Relaxed structures: Pnma SrSnO3(101) on Fd-3m Ge(100)

1 cell of SrSnO3(101) on 4 of Ge(100), with [10-1] along [011]; the film is strained by −1.0% and −1.1% in the plane and +0.9% along its normal. The learned potential PET-MAD placed the film on the substrate, for up to three pairs of terminations. DFT then relaxed up to 6 Å on each side of the interface, with the rest of the substrate held and the rest of the film rigid, and the same atoms of each slab alone.

The interface (64 Ge, 8 H, 60 O, 20 Sn and 20 Sr atoms), relaxed in r2SCAN+rVV10:
172
Lattice="8.0016 0 0 0 8.0016 0 0 0 56" pbc="T T F"
H 1.194 2.016 6.513
H 2.812 2.007 6.518
H 5.195 2.016 6.513
H 6.813 2.007 6.518
H 1.194 6.016 6.513
H 2.812 6.008 6.518
H 5.195 6.016 6.513
H 6.813 6.008 6.518
Ge 0.005 2.009 7.457
Ge 4.006 2.009 7.457
Ge 0.005 6.01 7.457
Ge 4.006 6.01 7.457
Ge 0.003 0.008 8.835
Ge 4.004 0.008 8.835
Ge 0.003 4.009 8.835
Ge 4.004 4.009 8.835
Ge 2.004 0.005 10.244
Ge 6.004 0.005 10.244
Ge 2.004 4.005 10.244
Ge 6.004 4.005 10.244
Ge 2.001 2.005 11.665
Ge 6.002 2.005 11.665
Ge 2.001 6.005 11.665
Ge 6.002 6.005 11.665
Ge 0 2 13.082
Ge 4.001 2 13.082
Ge 0 6.001 13.082
Ge 4.001 6.001 13.082
Ge 0 0 14.496
Ge 4.001 0 14.496
Ge 0 4.001 14.496
Ge 4.001 4.001 14.496
Ge 2 0 15.911
Ge 6.001 0 15.911
Ge 2 4.001 15.911
Ge 6.001 4.001 15.911
Ge 2 2 17.325
Ge 6.001 2 17.325
Ge 2 6.001 17.325
Ge 6.001 6.001 17.325
Ge 0 2 18.74
Ge 4.001 2 18.74
Ge 0 6.001 18.74
Ge 4.001 6.001 18.74
Ge 0 0 20.154
Ge 4.001 0 20.154
Ge 0 4.001 20.154
Ge 4.001 4.001 20.154
Ge 2 0 21.569
Ge 6.001 0 21.569
Ge 2 4.001 21.569
Ge 6.001 4.001 21.569
Ge 2 2 22.983
Ge 6.001 2 22.983
Ge 2 6.001 22.983
Ge 6.001 6.001 22.983
Ge 4.011 2.002 24.356
Ge 4.011 6.001 24.356
Ge 7.987 2.001 24.461
Ge 7.987 6.001 24.461
Ge 4.046 0 25.733
Ge 4.026 4.001 25.74
Ge 7.969 0 25.927
Ge 7.979 4.001 25.93
Ge 2.075 0 27.188
Ge 2.072 4.001 27.232
Ge 5.925 4.001 27.341
Ge 5.928 0 27.36
Ge 2.616 1.983 28.482
Ge 5.085 2.006 28.508
Ge 2.616 6.02 28.481
Ge 5.085 5.996 28.507
O 5.232 2.041 30.342
O 5.232 5.963 30.342
O 7.18 0.002 30.901
Sn 2.928 1.984 31.089
Sn 2.928 6.021 31.089
Sn 7.056 1.967 31.234
O 3.138 4.003 31.237
Sn 7.056 6.038 31.234
O 7.041 4.002 31.431
O 3.181 0.002 31.488
O 0.982 1.984 31.659
O 0.982 6.021 31.659
Sr 1.181 4.003 33.091
Sr 5.002 4.003 33.089
Sr 0.93 0.002 33.208
O 6.56 1.772 33.169
O 3.33 2.151 33.159
O 3.329 5.854 33.159
O 6.561 6.233 33.169
Sr 4.813 0.002 33.366
O 0.967 2.3 34.924
O 0.967 5.705 34.928
O 2.708 0.002 34.951
O 6.63 4.002 35.015
Sn 2.972 1.994 35.204
Sn 6.968 2.002 35.202
Sn 2.973 6.012 35.204
Sn 6.967 6.002 35.202
O 7.327 0.001 35.361
O 4.972 1.706 35.513
O 3.211 4.003 35.451
O 4.972 6.301 35.51
Sr 1.055 4.003 37.105
O 2.707 1.736 37.235
O 7.224 2.268 37.237
Sr 5.094 4 37.151
O 7.217 5.729 37.237
O 2.715 6.277 37.233
Sr 4.836 0.002 37.321
Sr 0.876 0.002 37.366
O 6.725 0.002 38.957
O 4.963 2.31 39.011
O 4.964 5.692 39.017
O 2.618 4.003 39.063
Sn 2.965 2.002 39.277
Sn 6.965 2.002 39.276
Sn 2.965 6.002 39.276
Sn 6.966 6.002 39.276
O 3.313 0 39.488
O 0.966 1.693 39.542
O 0.967 6.311 39.535
O 7.207 4.001 39.594
Sr 1.093 4 41.232
Sr 5.055 4.003 41.186
O 6.707 1.736 41.316
O 3.223 2.268 41.318
O 3.216 5.729 41.318
O 6.715 6.277 41.314
Sr 0.834 0.002 41.401
Sr 4.876 0.002 41.447
O 2.723 0.002 43.038
O 0.962 2.31 43.091
O 6.619 4.003 43.144
O 0.962 5.692 43.098
Sn 2.964 2.002 43.357
Sn 6.965 2.002 43.358
Sn 2.965 6.002 43.357
Sn 6.966 6.002 43.357
O 7.313 0 43.569
O 4.966 1.693 43.623
O 4.967 6.311 43.616
O 3.206 4.001 43.675
Sr 1.033 4.003 45.248
Sr 5.092 4.001 45.29
O 2.728 1.735 45.391
O 7.2 2.263 45.4
O 7.193 5.739 45.4
O 2.733 6.269 45.391
Sr 4.835 8 45.443
Sr 0.883 0 45.505
O 4.964 2.383 47.213
O 2.556 4.001 47.206
O 4.962 5.618 47.216
O 6.631 8 47.162
Sn 2.965 1.997 47.439
Sn 6.965 2.01 47.448
Sn 2.965 6.005 47.44
Sn 6.963 5.989 47.448
O 3.375 0 47.576
O 0.962 1.615 47.608
O 0.961 6.386 47.603
O 7.297 4 47.725
Sr 4.998 3.999 49.244
Sr 1.194 3.999 49.289
Sr 5.02 0 49.362
Sr 0.771 7.997 49.399
O 6.811 1.764 49.483
O 3.083 2.225 49.471
O 3.078 5.777 49.471
O 6.813 6.239 49.483

The strained slab of Pnma SrSnO3(101) alone (60 O, 20 Sn and 20 Sr atoms), relaxed in r2SCAN+rVV10:
100
Lattice="8.0016 0 0 0 8.0016 0 0 0 32" pbc="T T F"
O 6.708 0.004 6.693
O 4.975 2.314 6.766
O 2.628 4.005 6.764
O 4.974 5.697 6.766
Sn 3.001 2.029 7.006
Sn 6.946 1.968 6.997
Sn 3 5.982 7.005
Sn 6.946 6.043 6.997
O 3.157 0.004 7.18
O 0.972 1.807 7.175
O 7.158 4.005 7.184
O 0.972 6.203 7.173
Sr 5.057 4.005 8.833
Sr 1.05 4.006 8.851
Sr 0.895 0.004 8.993
O 6.762 1.752 9.001
O 3.219 2.258 9.006
O 3.217 5.752 9.006
O 6.765 6.258 9.001
Sr 4.896 0.004 9.067
O 2.727 0.005 10.699
O 0.985 2.341 10.77
O 6.62 4.005 10.815
O 0.985 5.67 10.774
Sn 2.98 2.004 11.035
Sn 6.994 2.004 11.035
Sn 2.981 6.008 11.035
Sn 6.993 6.006 11.036
O 7.362 0.004 11.22
O 4.989 1.677 11.271
O 3.249 4.006 11.347
O 4.989 6.337 11.267
Sr 1.076 4.006 12.933
Sr 5.115 4.003 12.979
Sr 4.857 0.005 13.148
O 2.728 1.739 13.062
O 7.245 2.271 13.065
O 7.238 5.732 13.065
O 2.736 6.28 13.061
Sr 0.897 0.005 13.194
O 6.746 0.005 14.785
O 4.984 2.313 14.838
O 4.985 5.695 14.845
O 2.639 4.006 14.89
Sn 2.986 2.005 15.105
Sn 6.986 2.005 15.104
Sn 2.986 6.005 15.104
Sn 6.987 6.005 15.103
O 3.334 0.003 15.315
O 0.987 1.696 15.37
O 7.228 4.004 15.422
O 0.988 6.314 15.363
Sr 5.076 4.006 17.014
O 6.728 1.739 17.143
O 3.244 2.271 17.145
Sr 1.114 4.003 17.06
O 3.237 5.732 17.146
O 6.736 6.28 17.142
Sr 0.855 0.005 17.229
Sr 4.897 0.005 17.275
O 2.744 0.005 18.866
O 0.983 2.313 18.919
O 0.983 5.695 18.926
O 6.64 4.006 18.971
Sn 2.985 2.005 19.185
Sn 6.986 2.005 19.186
Sn 2.986 6.005 19.184
Sn 6.987 6.005 19.185
O 7.334 0.003 19.396
O 4.988 6.314 19.444
O 4.987 1.696 19.451
O 3.227 4.004 19.503
Sr 1.054 4.006 21.076
Sr 5.113 4.004 21.117
O 2.749 1.738 21.218
O 7.221 2.266 21.227
O 7.214 5.742 21.227
O 2.754 6.272 21.219
Sr 0.904 0.003 21.333
Sr 4.856 0.001 21.271
O 6.652 0.002 22.989
O 4.985 2.386 23.04
O 2.577 4.004 23.034
O 4.983 5.621 23.044
Sn 2.986 2 23.267
Sn 6.986 2.013 23.276
Sn 2.986 6.008 23.267
Sn 6.984 5.992 23.276
O 3.396 0.003 23.404
O 0.983 1.618 23.435
O 0.982 6.389 23.431
O 7.318 4.003 23.553
Sr 1.215 4.002 25.117
Sr 5.019 4.002 25.072
Sr 5.041 0.003 25.189
Sr 0.792 8 25.227
O 6.832 1.767 25.311
O 3.104 2.228 25.298
O 3.099 5.78 25.299
O 6.834 6.242 25.31

The interface (64 Ge, 8 H, 60 O, 20 Sn and 20 Sr atoms), relaxed in r2SCAN+rVV10:
172
Lattice="8.0016 0 0 0 8.0016 0 0 0 56" pbc="T T F"
H 1.194 2.016 6.769
H 2.812 2.007 6.774
H 5.195 2.016 6.769
H 6.813 2.007 6.774
H 1.194 6.016 6.769
H 2.812 6.008 6.774
H 5.195 6.016 6.769
H 6.813 6.008 6.774
Ge 0.005 2.009 7.713
Ge 4.006 2.009 7.713
Ge 0.005 6.01 7.713
Ge 4.006 6.01 7.713
Ge 0.003 0.008 9.091
Ge 4.004 0.008 9.091
Ge 0.003 4.009 9.091
Ge 4.004 4.009 9.091
Ge 2.004 0.005 10.5
Ge 6.004 0.005 10.5
Ge 2.004 4.005 10.5
Ge 6.004 4.005 10.5
Ge 2.001 2.005 11.921
Ge 6.002 2.005 11.921
Ge 2.001 6.005 11.921
Ge 6.002 6.005 11.921
Ge 0 2 13.337
Ge 4.001 2 13.337
Ge 0 6.001 13.337
Ge 4.001 6.001 13.337
Ge 0 0 14.752
Ge 4.001 0 14.752
Ge 0 4.001 14.752
Ge 4.001 4.001 14.752
Ge 2 0 16.166
Ge 6.001 0 16.166
Ge 2 4.001 16.166
Ge 6.001 4.001 16.166
Ge 2 2 17.581
Ge 6.001 2 17.581
Ge 2 6.001 17.581
Ge 6.001 6.001 17.581
Ge 0 2 18.995
Ge 4.001 2 18.995
Ge 0 6.001 18.995
Ge 4.001 6.001 18.995
Ge 0 0 20.41
Ge 4.001 0 20.41
Ge 0 4.001 20.41
Ge 4.001 4.001 20.41
Ge 2 0 21.824
Ge 6.001 0 21.824
Ge 2 4.001 21.824
Ge 6.001 4.001 21.824
Ge 2 2 23.239
Ge 6.001 2 23.239
Ge 2 6.001 23.239
Ge 6.001 6.001 23.239
Ge 7.985 2.005 24.604
Ge 4.008 2 24.698
Ge 0.006 6.004 24.677
Ge 4.011 5.997 24.672
Ge 0.021 0.051 26.049
Ge 3.996 4.018 26.133
Ge 7.972 3.96 26.053
Ge 3.99 7.979 26.123
Ge 1.977 0.055 27.549
Ge 6.035 0.094 27.53
Ge 1.946 3.937 27.508
Ge 6.015 3.923 27.599
Ge 6.868 6.04 28.684
Ge 7.113 1.983 28.79
Ge 1.453 5.979 28.813
Ge 2.854 2.027 28.933
Sr 4.708 0.119 30.607
Sr 4.509 4.311 30.623
O 6.362 6.192 30.596
O 2.073 1.944 30.733
O 6.634 1.887 30.701
Sr 0.498 3.915 30.905
O 3.131 6.379 30.902
Sr 0.6 7.982 30.961
O 2.867 4.062 32.514
O 6.215 4.072 32.472
O 0.575 5.822 32.47
O 4.514 1.671 32.565
Sn 2.53 2.081 32.785
Sn 6.505 2.074 32.776
Sn 2.617 6.097 32.791
Sn 6.579 6.051 32.791
O 6.873 0.063 32.913
O 0.505 2.428 32.997
O 2.194 0.1 33.069
O 4.627 6.286 33.249
Sr 4.545 4.162 34.718
Sr 4.531 0.213 34.762
O 2.804 2.347 34.819
O 6.26 2.301 34.804
O 2.294 5.827 34.812
O 6.886 5.83 34.819
Sr 0.532 7.946 34.905
Sr 0.575 3.992 34.962
O 0.549 1.836 36.533
O 2.857 0.074 36.586
O 6.239 0.075 36.593
O 4.55 5.731 36.638
Sn 2.549 2.076 36.852
Sn 6.549 2.077 36.851
Sn 2.549 6.078 36.852
Sn 6.549 6.078 36.852
O 2.239 4.079 37.118
O 6.857 4.08 37.111
O 0.547 6.426 37.063
O 4.548 2.318 37.17
Sr 4.55 0.166 38.762
Sr 4.547 4.205 38.808
O 2.283 1.818 38.891
O 6.824 1.826 38.89
O 2.815 6.336 38.893
O 6.276 6.329 38.894
Sr 0.549 3.947 38.977
Sr 0.548 7.989 39.023
O 0.549 5.836 40.614
O 4.55 1.73 40.719
O 2.857 4.075 40.667
O 6.239 4.075 40.674
Sn 2.549 2.076 40.933
Sn 6.549 2.077 40.933
Sn 2.549 6.076 40.933
Sn 6.549 6.077 40.932
O 0.547 2.424 41.144
O 2.239 0.078 41.199
O 6.857 0.078 41.192
O 4.548 6.318 41.251
Sr 4.55 4.166 42.843
Sr 4.547 0.204 42.889
O 2.815 2.334 42.974
O 6.276 2.327 42.975
O 2.283 5.819 42.972
O 6.824 5.827 42.971
Sr 0.548 3.987 43.104
Sr 0.549 7.947 43.058
O 2.857 0.073 44.748
O 0.549 1.835 44.695
O 6.239 0.074 44.755
O 4.549 5.712 44.805
Sn 2.549 2.081 45.004
Sn 6.548 2.081 45.003
Sn 2.549 6.072 45.003
Sn 6.549 6.073 45.002
O 0.549 6.438 45.222
O 4.548 2.327 45.337
O 2.223 4.078 45.271
O 6.877 4.079 45.263
Sr 4.549 0.163 46.976
O 2.293 1.835 47.03
O 6.807 1.841 47.03
Sr 4.549 4.171 47.036
O 2.805 6.309 47.033
O 6.291 6.303 47.033
Sr 0.548 0.001 47.205
Sr 0.545 3.997 47.181
O 0.549 5.889 48.843
O 4.549 1.887 48.864
O 2.759 4.088 48.856
O 6.339 4.087 48.86
Sn 2.526 2.059 49.039
Sn 6.572 2.059 49.04
Sn 2.583 6.116 49.044
Sn 6.515 6.115 49.045
O 2.221 0.085 49.276
O 6.874 0.085 49.272
O 0.548 2.443 49.275
O 4.549 6.374 49.344

The strained slab of Pnma SrSnO3(101) alone (60 O, 20 Sn and 20 Sr atoms), relaxed in r2SCAN+rVV10:
100
Lattice="8.0016 0 0 0 8.0016 0 0 0 32" pbc="T T F"
O 1.963 1.867 6.703
O 6.421 1.869 6.702
O 2.422 6.119 6.69
O 5.96 6.118 6.689
Sr 4.193 4.139 6.783
Sr 4.191 7.903 6.818
Sr 0.192 3.748 6.882
Sr 0.192 7.941 6.925
O 0.191 5.63 8.465
O 4.192 1.564 8.592
O 2.58 3.974 8.58
O 5.805 3.974 8.582
Sn 2.195 1.972 8.732
Sn 6.189 1.972 8.732
Sn 2.182 5.971 8.722
Sn 6.202 5.971 8.722
O 1.811 7.974 8.945
O 6.574 7.974 8.943
O 0.191 2.373 8.968
O 4.192 6.309 8.998
Sr 4.193 0.091 10.73
Sr 4.193 4.05 10.677
O 2.453 2.199 10.784
O 5.932 2.196 10.784
O 1.94 5.756 10.778
O 6.444 5.76 10.777
Sr 0.19 3.915 10.913
Sr 0.192 7.863 10.876
O 0.192 1.74 12.499
O 4.193 5.636 12.604
O 2.5 7.981 12.552
O 5.882 7.981 12.559
Sn 2.191 1.98 12.817
Sn 6.192 1.982 12.817
Sn 2.191 5.982 12.818
Sn 6.192 5.983 12.818
O 0.19 6.33 13.029
O 4.191 2.223 13.135
O 1.882 3.983 13.083
O 6.5 3.984 13.076
Sr 4.192 0.07 14.728
Sr 4.19 4.11 14.774
O 1.926 1.723 14.857
O 6.467 1.731 14.856
Sr 0.192 3.852 14.943
O 2.458 6.24 14.859
O 5.918 6.233 14.86
Sr 0.191 7.893 14.989
O 2.5 3.979 16.633
O 5.882 3.979 16.64
O 0.192 5.74 16.58
O 4.193 1.634 16.685
Sn 2.191 1.981 16.899
Sn 6.192 1.981 16.899
Sn 2.191 5.981 16.898
Sn 6.192 5.982 16.898
O 0.19 2.329 17.11
O 4.191 6.223 17.216
O 1.882 7.984 17.164
O 6.5 7.984 17.157
Sr 4.192 4.071 18.809
Sr 4.19 0.108 18.855
O 2.458 2.239 18.94
O 5.918 2.232 18.941
O 1.926 5.723 18.938
O 6.467 5.731 18.937
Sr 0.192 7.852 19.024
Sr 0.191 3.892 19.07
O 0.192 1.739 20.661
O 2.5 7.979 20.714
O 5.882 7.98 20.72
O 4.192 5.617 20.771
Sn 2.192 1.985 20.97
Sn 6.191 1.985 20.968
Sn 2.192 5.976 20.969
Sn 6.192 5.978 20.968
O 1.866 3.983 21.236
O 6.52 3.983 21.229
O 0.192 6.342 21.188
O 4.191 2.231 21.303
Sr 4.192 0.067 22.942
O 1.935 1.739 22.996
O 6.45 1.745 22.996
Sr 4.192 4.076 23.002
O 2.447 6.214 22.999
O 5.934 6.208 22.999
Sr 0.188 3.901 23.147
Sr 0.191 7.907 23.171
O 4.192 1.792 24.83
O 2.402 3.993 24.822
O 5.981 3.992 24.825
O 0.192 5.794 24.809
Sn 2.168 1.963 25.005
Sn 6.215 1.963 25.005
Sn 2.226 6.02 25.01
Sn 6.158 6.019 25.011
O 0.191 2.348 25.241
O 1.864 7.992 25.242
O 6.517 7.991 25.238
O 4.192 6.278 25.31
